Relaxed point defects in Ni8Ru (I4/mmm)

Each is one defect in a periodic cell, named by the atoms that it adds and removes. Nearby atoms may have rearranged, and its site needn't be the most stable one. Unless it was free, the lattice is the bulk crystal's, which may come from another functional.

One interstitial H atom (HNi48Ru6, net moment 46.6 μB), relaxed in r2SCAN with the lattice free:
55
Lattice="0.0076 7.4877 -3.5433 0.0076 7.4877 7.0867 7.4649 -22.4556 -14.1733" pbc="T T T"
Ni 6.209 -16.238 -12.41
Ni 6.211 -13.718 -12.407
Ni 6.249 -11.23 -12.405
Ni 6.219 -8.748 -12.396
Ru 7.441 -15.006 -10.633
Ni 4.992 -12.488 -10.634
Ni 7.455 -12.436 -10.631
Ni 4.998 -9.969 -10.632
Ni 4.972 -7.484 -10.629
Ni 6.214 -13.717 -8.857
Ni 6.248 -11.228 -8.857
Ni 6.221 -8.746 -8.86
Ni 6.229 -6.226 -8.859
Ru 3.748 -3.739 -8.853
Ni 3.757 -6.253 -8.85
Ni 5.001 -12.487 -7.088
Ni 4.995 -9.972 -7.088
Ni 4.971 -7.488 -7.088
Ni 5.006 -5 -7.086
Ni 5.006 -2.481 -7.086
Ni 2.515 0 -7.09
Ni 6.249 -11.231 -5.317
Ni 3.736 -8.718 -5.317
Ni 3.74 -6.255 -5.318
Ru 3.746 -3.741 -5.318
Ni 3.744 -1.231 -5.319
Ni 3.762 1.235 -5.325
Ni 1.241 3.755 -5.325
Ni 4.963 -7.486 -3.547
Ni 2.485 -5.002 -3.548
Ni 2.486 -2.487 -3.548
Ni 2.539 -0.024 -3.544
H 1.308 1.301 -3.545
Ni 2.523 2.516 -3.543
Ru 0.01 7.483 -3.543
Ru 3.747 -3.74 -1.78
Ni 1.257 -1.266 -1.77
Ni 3.747 -1.231 -1.77
Ni 1.242 3.758 -1.763
Ni 1.268 6.229 -1.773
Ni 1.269 1.262 -1.742
Ni 2.487 -2.479 -0.001
Ni 2.517 0 0
Ni 0.007 2.511 0
Ni 2.494 2.488 0
Ni 0.007 4.972 -0.002
Ni 2.494 5.007 0.001
Ru 0.008 7.481 -0.004
Ni 0.014 9.996 -0.003
Ni 1.275 8.749 1.74
Ni 1.264 1.258 1.77
Ni 1.24 3.741 1.768
Ni 1.264 6.22 1.766
Ni 0.009 4.964 3.54
Ni 0.018 12.461 3.544
